Relaxed structures from a DFT study of a vacancy of S in ZnS (F-43m)

They can include metastable forms and reference structures, such as a clean host or a free molecule. Learned potentials proposed many of the starting structures, and made any amorphous part.

A periodic cell (S127Zn128), relaxed in HSE06:
255
Lattice="-10.8506 10.8506 10.8506 10.8506 -10.8506 10.8506 10.8506 10.8506 -10.8506" pbc="T T T"
Zn 10.846 8.137 -8.139
S 9.481 6.794 -6.777
S 12.204 9.494 -6.783
S 9.492 12.205 -6.784
Zn 5.424 5.426 -5.421
Zn 10.843 5.429 -5.429
Zn 8.112 8.158 -5.429
Zn 10.847 10.849 -5.425
Zn 5.413 16.241 -5.408
S 4.081 4.065 -4.056
S 9.492 4.071 -4.067
S 6.779 6.784 -4.064
S 12.203 6.783 -4.07
S 9.484 9.498 -4.068
S 6.759 12.22 -4.082
Zn 5.353 13.58 -2.778
Zn 5.445 2.716 -2.688
Zn 10.85 2.713 -2.715
Zn 2.717 5.425 -2.71
Zn 8.135 5.425 -2.705
Zn 13.561 5.423 -2.719
Zn 5.417 8.149 -2.719
Zn 10.84 8.134 -2.714
Zn 8.118 10.86 -2.722
S 1.357 4.067 -1.356
S 12.208 4.07 -1.357
S 4.076 6.782 -1.355
S 6.779 9.495 -1.357
S 4.058 12.216 -1.369
S 9.483 12.206 -1.36
S 6.744 14.911 -1.392
S 4.057 17.621 -1.372
S 9.507 1.37 -1.335
S 14.911 1.361 -1.343
S 6.816 4.061 -1.319
S 9.499 6.773 -1.343
Zn 5.435 0.007 0.008
Zn 16.272 -0.004 0.003
Zn 2.713 2.709 0.001
Zn 13.527 2.696 0.012
Zn 18.99 2.703 0.004
Zn 0.003 5.424 0
Zn 5.434 5.423 0.005
Zn 10.833 5.39 0.012
Zn 2.715 8.146 -0.008
Zn 8.134 8.135 0.003
Zn 0.004 10.85 0
Zn 5.417 10.857 -0.011
Zn 10.84 10.852 0.004
Zn 2.706 13.569 -0.004
Zn 8.112 13.567 -0.02
Zn 0.005 16.27 -0.004
Zn 5.419 16.274 -0.009
Zn 2.71 18.983 -0.009
Zn 10.866 0.065 0.072
Zn 8.202 2.729 0.071
S 1.351 1.343 1.344
S 14.933 4.059 1.342
S 12.196 6.796 1.342
S 9.502 -1.344 1.367
S 14.908 -1.341 1.368
S 6.793 1.365 1.367
S 17.618 1.361 1.365
S -1.356 4.066 1.355
S 4.068 4.068 1.356
S 1.358 6.787 1.351
S 6.796 6.77 1.368
S -1.355 9.494 1.358
S 4.076 9.493 1.356
S 9.499 9.481 1.365
S 1.359 12.206 1.359
S 6.779 12.202 1.354
S -1.357 14.923 1.359
S 4.068 14.919 1.357
S 1.355 17.632 1.357
S 12.183 1.458 1.466
S 9.596 4.046 1.466
Zn 13.765 5.628 2.51
Zn 5.433 -2.704 2.71
Zn 10.855 -2.708 2.719
Zn 16.27 -2.703 2.715
Zn 2.712 -0.003 2.708
Zn 8.17 0.033 2.725
Zn 13.556 0.032 2.719
Zn 18.98 -0.002 2.713
Zn 0.003 2.705 2.709
Zn 5.429 2.718 2.719
Zn 16.264 2.696 2.748
Zn -2.707 5.423 2.715
Zn 2.713 5.428 2.71
Zn 8.169 5.419 2.719
Zn 0.003 8.138 2.714
Zn 5.434 8.133 2.715
Zn 10.833 8.126 2.748
Zn 2.717 10.848 2.713
Zn 8.135 10.843 2.713
Zn -2.707 10.857 2.712
Zn 0.002 13.565 2.713
Zn 5.424 13.559 2.712
Zn 2.715 16.279 2.712
Zn 11.068 2.931 3.078
S 4.073 -4.064 4.067
S 14.919 -4.069 4.07
S 6.795 -1.343 4.063
S 12.203 -1.349 4.072
S 17.595 -1.321 4.077
S 4.065 1.356 4.066
S 9.527 1.39 4.085
S 14.809 1.458 4.092
S -4.068 4.07 4.068
S 1.353 4.071 4.067
S 6.788 4.066 4.072
S 9.596 6.672 4.092
S -1.356 6.783 4.072
S 4.068 6.782 4.07
S -4.062 9.502 4.078
S 1.357 9.494 4.071
S 6.816 9.457 4.077
S -1.355 12.209 4.072
S 4.081 12.194 4.073
S 9.492 12.205 4.067
S -4.07 14.921 4.071
S 1.358 14.922 4.072
S 6.781 14.917 4.067
Zn 13.198 2.931 5.207
Zn 11.068 5.06 5.207
Zn 2.711 -2.713 5.422
Zn 8.137 -2.712 5.42
Zn 13.556 -2.708 5.42
Zn 5.425 -0.001 5.42
Zn 10.836 0.001 5.439
Zn 16.204 0.065 5.409
Zn -2.711 2.713 5.425
Zn 2.712 2.715 5.423
Zn 8.139 2.699 5.439
Zn 0.003 5.429 5.433
Zn 5.429 5.419 5.42
Zn -2.711 8.134 5.435
Zn 2.713 8.137 5.429
Zn 8.202 8.066 5.409
Zn 13.527 8.126 5.442
Zn 0 10.849 5.428
Zn 5.445 10.826 5.422
Zn -5.43 10.852 5.435
Zn -2.715 13.563 5.428
Zn 2.716 13.556 5.422
Zn 8.135 13.56 5.425
S 12.19 1.39 6.748
S 14.81 4.046 6.68
S 9.527 4.053 6.748
S 12.183 6.672 6.68
S 6.781 -4.071 6.78
S 12.209 -4.072 6.782
S 4.067 -1.357 6.78
S 9.488 -1.365 6.788
S 14.909 -1.344 6.773
S 1.352 1.359 6.779
S 6.772 1.35 6.788
S -1.358 4.071 6.784
S 4.065 4.072 6.782
S -4.083 6.773 6.777
S 1.351 6.794 6.795
S 6.793 6.771 6.773
S -1.358 9.498 6.792
S 4.071 9.492 6.786
S 9.507 9.473 6.768
S -4.066 12.206 6.792
S 1.358 12.205 6.783
S 6.785 12.197 6.783
S 4.07 14.916 6.781
Zn 10.85 -8.141 8.14
Zn 8.144 -5.425 8.132
Zn 5.428 -2.71 8.132
Zn 10.855 -2.712 8.139
Zn 2.713 0.006 8.132
Zn 8.136 -0.001 8.139
Zn 13.551 0.033 8.105
Zn -0.003 2.713 8.14
Zn 5.425 2.718 8.139
Zn 10.836 2.699 8.137
Zn -2.721 5.425 8.14
Zn 2.712 5.43 8.141
Zn 8.17 5.413 8.105
Zn 13.557 5.419 8.106
Zn -5.429 8.135 8.142
Zn 5.435 8.13 8.131
Zn 10.866 8.066 8.073
Zn -8.139 10.843 8.14
Zn 2.712 10.848 8.146
Zn 8.147 10.831 8.129
Zn 5.421 13.553 8.136
Zn 0.003 8.158 8.163
Zn -2.704 10.86 8.158
S 6.788 -6.79 9.487
S 4.069 -4.069 9.492
S 9.496 -4.071 9.495
S 6.778 -1.359 9.497
S 1.347 -1.349 9.487
S 12.212 -1.343 9.481
S 4.067 1.358 9.495
S 9.488 1.35 9.503
S 1.354 4.071 9.495
S 6.795 4.075 9.481
S 12.203 4.066 9.487
S -1.362 6.784 9.496
S 4.069 6.789 9.496
S 9.502 6.771 9.482
S -4.069 9.495 9.496
S 1.347 9.53 9.532
S 6.782 9.492 9.494
S 12.198 9.457 9.459
S -6.78 12.202 9.496
S 9.493 12.197 9.491
Zn 5.45 -5.42 10.825
Zn 2.717 -2.687 10.825
Zn 8.144 -2.71 10.848
Zn 5.428 0.006 10.848
Zn 5.433 5.428 10.842
Zn 8.144 8.13 10.84
Zn 10.854 10.826 10.83
Zn 2.711 2.716 10.851
Zn 8.137 2.718 10.85
Zn -0.005 5.426 10.852
Zn -2.706 8.149 10.858
Zn 2.71 8.147 10.856
S 6.784 -4.069 12.207
S 4.069 -1.354 12.207
S 1.353 1.357 12.206
S 6.781 1.358 12.209
S -1.37 4.065 12.195
S 4.073 4.071 12.202
S -4.071 6.782 12.2
S 1.355 6.781 12.207
S 6.779 6.789 12.207
S -6.782 9.493 12.2
S 9.489 9.492 12.204
Zn 5.45 -2.687 13.558
Zn 2.71 0.007 13.565
Zn -0.008 2.716 13.559
Zn 5.425 2.716 13.565
Zn -2.716 5.425 13.558
Zn 2.715 5.426 13.561
Zn 8.135 5.43 13.563
S 4.082 -4.055 14.93
S 1.357 -1.355 14.918
S 4.07 1.357 14.923
S 1.358 4.066 14.918
S -1.357 6.779 14.917
Zn -0.001 0.002 16.276
Zn 2.716 2.716 16.283
Zn -5.426 5.424 16.273
Zn 0.002 5.425 16.274
S 4.06 -1.37 17.627
S 1.358 1.355 17.634
S -1.355 4.066 17.63

A periodic cell (S127Zn128, charge -1, net moment 1 μB), relaxed in r2SCAN:
255
Lattice="-10.7804 10.7804 10.7804 10.7804 -10.7804 10.7804 10.7804 10.7804 -10.7804" pbc="T T T"
Zn 8.098 10.758 -8.088
S 12.113 9.403 -6.752
S 6.751 9.41 -6.741
S 9.431 12.12 -6.733
Zn 10.796 5.407 -5.367
Zn 8.1 8.05 -5.406
Zn 13.47 8.081 -5.39
Zn 5.4 10.761 -5.4
Zn 10.782 10.76 -5.394
Zn 8.082 13.47 -5.387
S 4.053 4.046 -4.04
S 9.432 4.043 -4.024
S 14.812 4.039 -4.039
S 6.74 6.735 -4.03
S 12.138 6.749 -4.01
S 4.044 9.431 -4.042
S 9.429 9.423 -4.039
S 6.728 12.125 -4.04
Zn 5.379 2.691 -2.678
Zn 10.776 2.699 -2.684
Zn 2.699 5.394 -2.697
Zn 8.088 5.387 -2.684
Zn 13.485 5.394 -2.677
Zn 5.391 8.084 -2.692
Zn 10.784 8.096 -2.677
Zn 8.081 10.777 -2.696
Zn 5.368 13.474 -2.691
S 6.729 14.824 -1.353
S 4.027 1.336 -1.338
S 9.434 1.34 -1.332
S 6.73 4.044 -1.332
S 12.135 4.041 -1.332
S 9.431 6.745 -1.332
S 4.031 6.751 -1.338
S 6.724 9.444 -1.338
S 1.332 9.463 -1.334
S 4.011 12.143 -1.334
S 4.018 17.504 -1.344
Zn 2.681 2.689 0.004
Zn 8.075 2.685 0.008
Zn 13.486 2.687 0.006
Zn 18.869 2.689 -0.003
Zn 5.379 5.398 0.006
Zn 10.789 5.4 0.008
Zn 2.68 8.111 0.004
Zn 8.076 8.096 0.006
Zn 5.364 10.795 0.005
Zn -0.001 10.852 0.019
Zn 2.622 13.476 0.019
Zn 8.079 13.48 -0.003
Zn 5.366 16.157 0.003
Zn 2.582 18.754 0.023
S 1.335 1.337 1.348
S 6.715 1.325 1.341
S 17.529 1.337 1.347
S -1.348 4.043 1.347
S 4.03 4.043 1.347
S 9.432 4.043 1.347
S 14.834 4.043 1.347
S 1.335 6.748 1.347
S 12.149 6.76 1.341
S 9.432 9.445 1.347
S -1.348 9.459 1.347
S 6.727 12.14 1.347
S 4.015 14.823 1.347
S 1.184 17.355 1.283
S -1.348 20.187 1.348
S 12.15 1.325 1.353
S 6.715 6.76 1.353
S 3.983 9.492 1.363
S 1.184 12.29 1.413
Zn -0.401 13.879 2.638
Zn -2.289 15.769 2.634
Zn 2.68 -0.026 2.69
Zn 8.076 -0.011 2.689
Zn 13.515 -0.04 2.685
Zn -0.005 2.689 2.698
Zn 5.379 2.687 2.689
Zn 10.79 2.685 2.687
Zn 16.184 2.689 2.691
Zn -2.692 5.396 2.698
Zn 2.681 5.396 2.691
Zn 8.075 5.4 2.687
Zn 13.486 5.399 2.689
Zn -0.014 8.108 2.692
Zn 5.35 8.125 2.685
Zn 10.788 8.096 2.689
Zn 8.079 10.794 2.691
Zn 2.583 10.891 2.672
Zn 5.366 13.489 2.692
Zn 2.623 16.17 2.676
Zn -0.001 18.795 2.676
S 9.431 -4.046 4.044
S 6.724 -1.359 4.032
S 12.139 -1.363 4.032
S 4.031 1.334 4.032
S 9.431 1.34 4.027
S 14.838 1.336 4.032
S -4.041 4.044 4.045
S 1.344 4.042 4.044
S 6.73 4.041 4.027
S 12.135 4.044 4.027
S -1.348 6.746 4.048
S 4.027 6.75 4.032
S 9.434 6.745 4.027
S 6.725 9.448 4.032
S -4.028 9.464 4.028
S 1.332 9.457 4.039
S 4.018 12.142 4.039
S -1.355 12.17 4.042
S -4 14.817 4.041
S 1.306 14.831 4.044
S 6.729 14.822 4.047
S -1.341 17.478 4.044
S 4.012 17.503 4.029
Zn 10.786 -5.388 5.394
Zn 8.081 -2.692 5.39
Zn 13.495 -2.706 5.38
Zn 5.39 0.001 5.387
Zn 10.784 -0.01 5.372
Zn 2.698 2.692 5.391
Zn 8.088 2.699 5.379
Zn 13.485 2.691 5.372
Zn 0.001 5.396 5.394
Zn 5.379 5.394 5.372
Zn 10.776 5.387 5.379
Zn -2.698 8.107 5.386
Zn 2.683 8.105 5.38
Zn 8.081 8.096 5.372
Zn 13.474 8.084 5.387
Zn -5.386 10.785 5.391
Zn -0.016 10.817 5.374
Zn 5.37 10.791 5.38
Zn -2.712 13.46 5.413
Zn 2.658 13.49 5.375
Zn 8.079 13.473 5.394
Zn -5.353 16.155 5.373
Zn 5.368 16.173 5.386
S 9.432 -6.738 6.738
S 6.728 -4.04 6.735
S 12.131 -4.034 6.74
S 4.044 -1.346 6.736
S 9.429 -1.337 6.733
S 1.35 1.339 6.735
S 12.138 1.337 6.706
S 6.74 1.351 6.725
S -1.348 4.043 6.738
S 4.052 4.04 6.734
S 9.432 4.042 6.719
S 14.811 4.046 6.735
S -4.047 6.747 6.735
S 1.356 6.741 6.74
S 6.726 6.749 6.706
S 12.124 6.734 6.726
S -1.345 9.444 6.741
S 4.04 9.434 6.739
S 9.436 9.422 6.735
S 6.734 12.119 6.74
S -4.054 12.118 6.769
S 1.343 12.131 6.75
Zn 8.082 -5.384 8.081
Zn 5.4 -2.675 8.095
Zn 10.782 -2.674 8.089
Zn 2.714 0.011 8.095
Zn 8.1 0.035 8.099
Zn 13.471 0.004 8.084
Zn 0.005 2.693 8.082
Zn 5.425 2.71 8.1
Zn 10.796 2.679 8.062
Zn -2.702 5.393 8.082
Zn 2.716 5.392 8.089
Zn 8.069 5.407 8.062
Zn 13.437 5.374 8.102
Zn 10.764 8.048 8.102
Zn -5.411 8.074 8.095
Zn 0.003 8.09 8.084
Zn 5.394 8.081 8.084
Zn -8.097 10.76 8.095
Zn -2.7 10.77 8.103
Zn 2.694 10.781 8.088
Zn 8.083 10.759 8.089
Zn 5.386 13.472 8.084
S 6.74 -6.739 9.431
S 12.125 -6.736 9.43
S 4.057 -4.031 9.443
S 9.431 -4.035 9.428
S 1.359 -1.332 9.443
S 6.751 -1.324 9.436
S -1.349 1.35 9.431
S 4.065 1.362 9.436
S 9.44 1.387 9.431
S 1.355 4.042 9.428
S 6.777 4.05 9.431
S 12.083 4.036 9.435
S -1.347 6.735 9.431
S 4.073 6.723 9.447
S 9.425 6.695 9.434
S -4.055 9.418 9.443
S 1.36 9.422 9.443
S 6.752 9.403 9.447
S 12.113 9.409 9.436
S 4.053 12.115 9.443
S 9.433 12.12 9.428
Zn 5.403 -5.384 10.785
Zn 10.776 -5.384 10.777
Zn 2.734 -2.655 10.791
Zn 8.098 -2.672 10.783
Zn 0.006 0.014 10.785
Zn 5.5 0.111 10.803
Zn 2.718 2.709 10.783
Zn 8.483 3.093 10.834
Zn 10.37 4.983 10.845
Zn 0.005 5.387 10.777
Zn 5.461 5.39 10.8
Zn 8.085 8.014 10.799
Zn -2.702 8.072 10.785
Zn 2.721 8.071 10.785
Zn -5.431 10.74 10.79
Zn 0.008 10.77 10.786
Zn 5.404 10.755 10.785
Zn 10.766 10.757 10.783
S 6.749 -4.032 12.128
S 4.102 -1.288 12.112
S 1.358 1.359 12.128
S 6.9 1.51 12.062
S -1.348 4.043 12.128
S 4.069 4.043 12.128
S -4.054 6.726 12.128
S 1.358 6.726 12.127
S -6.798 9.373 12.112
S -1.348 9.421 12.128
S 4.102 9.373 12.144
S 6.9 6.576 12.193
Zn 5.404 -2.669 13.471
Zn 2.721 0.015 13.471
Zn 8.086 0.072 13.456
Zn 0.005 2.699 13.479
Zn 5.462 2.697 13.456
Zn -2.702 5.386 13.478
Zn 2.718 5.377 13.473
Zn 5.501 7.974 13.452
Zn -5.417 8.071 13.471
Zn 0.006 8.071 13.471
S 4.053 -4.029 14.813
S 1.36 -1.336 14.813
S -1.347 1.35 14.825
S 4.073 1.363 14.809
S 1.355 4.043 14.828
S 4.066 6.723 14.819
Zn 5.385 -5.387 16.172
Zn 0.003 -0.004 16.172
Zn 2.716 2.693 16.167
S 4.04 -1.349 17.517
S 1.356 1.344 17.515
Zn 0.002 2.689 18.862

A periodic cell (S127Zn128, charge +2), relaxed in DD-r2SCAN (18.4% exact exchange):
255
Lattice="-10.7866 10.7866 10.7866 10.7866 -10.7866 10.7866 10.7866 10.7866 -10.7866" pbc="T T T"
Zn 10.728 8.084 -8.084
S 9.414 6.742 -6.741
Zn 10.728 5.399 -5.399
Zn 8.065 8.099 -5.384
S 9.434 4.041 -4.041
S 14.804 4.026 -4.025
S 6.738 6.739 -4.042
S 12.115 6.715 -4.025
S 4.047 9.435 -4.048
S 9.442 9.436 -4.047
S 6.745 12.132 -4.049
S 4.047 14.829 -4.048
Zn 5.392 2.706 -2.706
Zn 10.781 2.692 -2.691
Zn 2.7 5.395 -2.695
Zn 8.075 5.389 -2.693
Zn 5.389 8.089 -2.695
Zn 8.085 10.789 -2.694
Zn 5.397 13.48 -2.711
Zn 16.182 2.649 -2.649
Zn 13.489 5.399 -2.639
Zn 10.739 8.093 -2.649
S 4.03 1.362 -1.361
S 6.745 9.434 -1.351
S 4.059 12.121 -1.361
S 9.435 1.346 -1.346
S 14.816 1.335 -1.334
S 6.737 4.041 -1.345
S 12.131 4.041 -1.344
S 4.044 6.742 -1.348
S 9.424 6.727 -1.334
S 1.352 9.443 -1.345
S 1.35 14.834 -1.344
Zn 5.395 0.047 -0.047
Zn 10.791 0.002 -0.002
Zn 16.178 -0.01 0.01
Zn 2.692 2.711 -0.002
Zn 8.092 2.701 -0.002
Zn 13.478 2.694 0.015
Zn 0.009 5.394 0.01
Zn 5.391 5.397 -0.001
Zn 10.783 5.389 0.015
Zn 2.697 8.086 -0.001
Zn 8.079 8.089 0.01
Zn 5.397 10.772 -0.002
Zn 2.693 13.436 -0.047
S 4.017 -1.329 1.329
S 20.221 -1.345 1.345
S 1.344 1.352 1.345
S 17.523 1.351 1.344
S 4.042 4.048 1.346
S 4.047 9.435 1.346
S 9.441 9.434 1.344
S 6.745 12.131 1.345
S 4.071 14.812 1.329
S 1.328 17.555 1.329
S 9.433 -1.351 1.351
S 14.828 -1.351 1.352
S 6.738 1.344 1.351
S 12.13 1.345 1.353
S 9.435 4.041 1.353
S 14.828 4.043 1.352
S 1.351 6.745 1.352
S 6.738 6.739 1.352
S 12.132 6.739 1.352
S -1.346 9.443 1.353
S 1.35 12.139 1.351
S -1.345 14.834 1.351
Zn 5.739 -2.35 2.35
Zn 2.349 15.833 2.35
Zn 10.811 -2.688 2.688
Zn 16.175 -2.698 2.698
Zn 8.137 0.047 2.694
Zn 13.487 0.001 2.698
Zn 18.862 0.003 2.693
Zn 2.702 0.058 2.703
Zn -0.003 2.711 2.693
Zn 5.402 2.721 2.688
Zn 10.796 2.707 2.698
Zn 16.178 2.695 2.701
Zn -2.696 5.395 2.701
Zn 2.697 5.398 2.698
Zn 8.091 5.397 2.698
Zn 13.484 5.395 2.702
Zn -0.002 8.086 2.698
Zn 5.391 8.085 2.698
Zn 10.785 8.089 2.701
Zn 2.687 10.762 2.688
Zn 8.092 10.772 2.693
Zn -0.048 13.436 2.694
Zn 5.387 13.426 2.703
S 9.461 -4.045 4.045
S 14.831 -4.045 4.045
S 1.328 -1.329 4.018
S 12.137 -1.346 4.048
S 17.525 -1.346 4.043
S 14.831 1.348 4.045
S -1.363 1.362 4.031
S 4.044 1.372 4.045
S 1.345 4.048 4.043
S 6.743 4.048 4.048
S 12.137 4.048 4.048
S -1.349 6.742 4.045
S 4.044 6.742 4.045
S 9.438 6.742 4.045
S -4.049 9.435 4.048
S 1.345 9.435 4.048
S 6.743 9.435 4.043
S 4.044 12.111 4.045
S -4.049 14.829 4.048
S 6.76 -1.329 4.072
S 9.451 1.362 4.06
S -1.363 12.121 4.06
S 1.328 14.812 4.072
Zn 10.811 -5.403 5.403
Zn 16.175 -5.392 5.392
Zn 8.147 -2.703 5.388
Zn 13.487 -2.698 5.392
Zn -0.048 0.047 5.396
Zn 10.8 0.003 5.398
Zn 16.175 0.001 5.392
Zn 5.387 0.058 5.388
Zn -2.707 2.706 5.393
Zn 2.687 2.721 5.403
Zn 8.092 2.711 5.398
Zn 13.484 2.695 5.39
Zn -0.002 5.397 5.392
Zn 5.391 5.398 5.392
Zn 10.785 5.395 5.39
Zn -2.696 8.089 5.39
Zn 2.697 8.085 5.392
Zn 8.091 8.086 5.392
Zn -0.004 10.772 5.398
Zn 5.402 10.762 5.403
Zn 2.702 13.426 5.388
Zn -2.712 13.48 5.398
Zn 5.739 -5.74 5.74
Zn 2.349 -2.35 5.74
S 9.433 -6.739 6.739
S 14.828 -6.739 6.739
S 12.137 -4.043 6.744
S 9.441 -1.345 6.746
S 1.35 1.344 6.739
S 6.745 1.352 6.746
S 12.139 1.351 6.746
S -1.346 4.041 6.738
S 4.047 4.048 6.744
S 9.441 4.049 6.746
S -4.043 6.739 6.739
S 1.351 6.739 6.739
S 6.738 6.745 6.739
S 12.132 6.744 6.739
S -1.352 9.434 6.746
S 4.042 9.435 6.744
S 9.435 9.443 6.738
S -4.05 12.132 6.746
S 1.344 12.131 6.746
S 6.738 12.139 6.739
S 6.76 -4.018 6.761
S 4.071 -1.329 6.761
Zn 10.791 -8.093 8.093
Zn 8.137 -5.396 8.138
Zn 5.387 -2.703 8.148
Zn 10.8 -2.692 8.093
Zn 2.693 0.047 8.137
Zn 8.094 0.005 8.095
Zn 13.484 -0.01 8.08
Zn -0.003 2.701 8.093
Zn 5.397 2.711 8.093
Zn 10.783 2.694 8.086
Zn -2.694 5.389 8.076
Zn 2.697 5.397 8.092
Zn 8.079 5.394 8.081
Zn 13.473 5.384 8.066
Zn -5.385 8.099 8.066
Zn 0.009 8.089 8.08
Zn 5.391 8.086 8.092
Zn 10.783 8.094 8.076
Zn -2.695 10.789 8.086
Zn 2.692 10.772 8.093
Zn 8.092 10.782 8.093
S 9.435 -9.436 9.436
S 6.739 -6.739 9.434
S 12.13 -6.737 9.436
S 1.35 -1.351 9.434
S 6.745 -1.345 9.442
S -1.347 1.346 9.436
S 9.44 1.351 9.441
S -4.042 4.041 9.435
S 1.352 4.041 9.436
S 6.745 4.049 9.442
S -6.742 6.742 9.415
S -1.335 6.727 9.425
S 4.044 6.742 9.439
S 9.424 6.756 9.425
S -4.048 9.436 9.443
S 1.343 9.434 9.442
S 6.737 9.443 9.436
S 4.044 -4.045 9.462
S 9.451 -4.031 9.452
S 4.059 1.362 9.452
Zn -5.4 5.399 10.729
Zn 10.739 5.39 10.74
Zn -8.085 8.084 10.729
Zn -2.65 8.093 10.74
Zn 10.781 -10.782 10.782
Zn 8.092 -8.093 10.792
Zn 5.402 -5.403 10.812
Zn 2.687 -2.687 10.812
Zn 8.092 -2.692 10.801
Zn -0.003 0.002 10.792
Zn 5.397 0.003 10.801
Zn 10.783 -0.005 10.784
Zn -2.692 2.692 10.782
Zn 2.697 2.706 10.797
Zn 8.085 2.694 10.784
Zn 0.014 5.389 10.784
Zn 5.389 5.395 10.786
Zn 2.7 8.089 10.786
Zn 8.075 8.094 10.784
S 9.435 -6.737 12.131
S 6.743 -4.043 12.138
S 4.047 -1.346 12.138
S 1.352 1.345 12.131
S 6.745 1.351 12.14
S -1.345 4.041 12.132
S 4.047 4.048 12.138
S -4.026 6.715 12.116
S 1.351 6.739 12.133
S 6.738 6.744 12.133
Zn 5.391 -2.698 13.488
Zn 2.697 0.001 13.488
Zn 8.079 -0.01 13.485
Zn 0.014 2.694 13.479
Zn 5.389 2.695 13.485
Zn -2.64 5.399 13.49
Zn 2.701 5.395 13.485
Zn 8.065 5.384 13.474
S 6.738 -6.739 14.829
S 4.044 -4.045 14.832
S 1.351 -1.351 14.829
S -1.335 1.335 14.818
S 4.044 1.348 14.832
S -4.026 4.026 14.805
S 1.351 4.043 14.829
Zn 5.391 -5.392 16.176
Zn 2.697 -2.698 16.176
Zn 0.009 -0.01 16.179
Zn 5.391 0.001 16.176
Zn -2.65 2.649 16.183
Zn 2.7 2.695 16.179
S 4.042 -1.346 17.526
S 1.343 1.351 17.524
Zn 2.692 0.003 18.863
S 1.344 -1.345 20.222
